Relaxed structures from a DFT study of an adlayer of N(CH3)3 on Ir(111)

They can include metastable forms and reference structures, such as a clean host or a free molecule. Learned potentials proposed many of the starting structures, and made any amorphous part.

A slab (C12H36Ir96N4), relaxed in rev-vdW-DF2 with the first 64 atoms held:
148
Lattice="10.9144 0 0 -5.4572 9.4522 0 0 0 27.5" pbc="T T F"
Ir 1.364 0.788 6
Ir 4.093 0.788 6
Ir 6.822 0.788 6
Ir 9.55 0.788 6
Ir 0 3.151 6
Ir 2.729 3.151 6
Ir 5.457 3.151 6
Ir 8.186 3.151 6
Ir -1.364 5.514 6
Ir 1.364 5.514 6
Ir 4.093 5.514 6
Ir 6.822 5.514 6
Ir -2.729 7.877 6
Ir 0 7.877 6
Ir 2.729 7.877 6
Ir 5.457 7.877 6
Ir 0 0 8.228
Ir 2.729 0 8.228
Ir 5.457 0 8.228
Ir 8.186 0 8.228
Ir -1.364 2.363 8.228
Ir 1.364 2.363 8.228
Ir 4.093 2.363 8.228
Ir 6.822 2.363 8.228
Ir -2.729 4.726 8.228
Ir 0 4.726 8.228
Ir 2.729 4.726 8.228
Ir 5.457 4.726 8.228
Ir -4.093 7.089 8.228
Ir -1.364 7.089 8.228
Ir 1.364 7.089 8.228
Ir 4.093 7.089 8.228
Ir 0 1.575 10.456
Ir 2.729 1.575 10.456
Ir 5.457 1.575 10.456
Ir 8.186 1.575 10.456
Ir -1.364 3.938 10.456
Ir 1.364 3.938 10.456
Ir 4.093 3.938 10.456
Ir 6.822 3.938 10.456
Ir -2.729 6.301 10.456
Ir 0 6.301 10.456
Ir 2.729 6.301 10.456
Ir 5.457 6.301 10.456
Ir -4.093 8.665 10.456
Ir -1.364 8.665 10.456
Ir 1.364 8.665 10.456
Ir 4.093 8.665 10.456
Ir 1.364 0.788 12.684
Ir 4.093 0.788 12.684
Ir 6.822 0.788 12.684
Ir 9.55 0.788 12.684
Ir 0 3.151 12.684
Ir 2.729 3.151 12.684
Ir 5.457 3.151 12.684
Ir 8.186 3.151 12.684
Ir -1.364 5.514 12.684
Ir 1.364 5.514 12.684
Ir 4.093 5.514 12.684
Ir 6.822 5.514 12.684
Ir -2.729 7.877 12.684
Ir 0 7.877 12.684
Ir 2.729 7.877 12.684
Ir 5.457 7.877 12.684
Ir -1.36 2.364 14.908
Ir 1.37 2.359 14.881
Ir 4.097 2.378 14.916
Ir 6.827 2.359 14.883
Ir -2.71 4.716 14.913
Ir -0.004 4.716 14.912
Ir 2.743 4.721 14.909
Ir 5.458 4.723 14.908
Ir -4.086 7.098 14.911
Ir -1.359 7.087 14.88
Ir 1.367 7.097 14.911
Ir 4.099 7.087 14.88
Ir -5.445 9.442 14.909
Ir -2.735 9.446 14.911
Ir 0.006 9.447 14.906
Ir 2.718 9.441 14.916
Ir 0.023 1.562 17.059
Ir 2.74 1.578 17.06
Ir 5.472 1.581 17.06
Ir 8.18 1.565 17.061
Ir 1.39 3.924 17.058
Ir 6.85 3.921 17.06
Ir -2.709 6.284 17.058
Ir -0.003 6.291 17.059
Ir 2.744 6.304 17.058
Ir 5.463 6.307 17.06
Ir -1.357 8.651 17.059
Ir 4.099 8.655 17.059
Ir -1.339 3.914 17.213
Ir 4.116 3.946 17.212
Ir -4.079 8.656 17.214
Ir 1.36 8.656 17.212
H 0.781 3.125 19.53
H 3.745 6.165 19.54
H -0.365 7.21 19.535
H 4.769 0.169 19.638
H 2.775 0.74 19.635
H 9.77 1.647 19.629
H 5.994 5.236 19.627
H -3.429 6.679 19.627
N 1.153 8.643 19.646
N -4.069 8.652 19.568
H 6.183 1.241 19.736
H 8.136 2.337 19.744
H 6.213 3.475 19.727
N -1.216 3.731 19.657
N 4.223 4.134 19.655
H -2.135 7.889 19.745
H 4.821 9.089 19.661
H 1.081 1.254 19.77
H 0.524 4.846 19.848
H 1.257 6.58 19.848
H 5.217 7.361 19.756
H 8.387 0.239 19.915
H 4.241 2.071 19.93
H 2.389 5.08 19.875
H 2.64 2.831 20.003
H 7.904 4.743 19.953
H -1.553 5.753 20.006
H 3.076 7.925 19.977
C 5.759 0.293 20.094
C 1.809 0.499 20.085
C 9.171 2.44 20.096
C 0.173 3.843 20.096
C 5.608 4.318 20.089
C 3.435 5.279 20.107
C 0.562 7.383 20.095
C -3.148 7.637 20.074
C 5.513 8.361 20.09
C 3.686 2.935 20.292
C -1.98 4.795 20.301
C 2.464 8.776 20.276
H 5.681 0.298 21.202
H 1.883 0.471 21.193
H 9.213 2.359 21.204
H 0.26 3.664 21.189
H 5.662 4.386 21.197
H 3.562 5.44 21.199
H 0.37 7.404 21.189
H -3.195 7.588 21.182
H 5.51 8.416 21.2
H 3.767 3.009 21.398
H -1.943 4.69 21.407
H 2.367 8.803 21.382
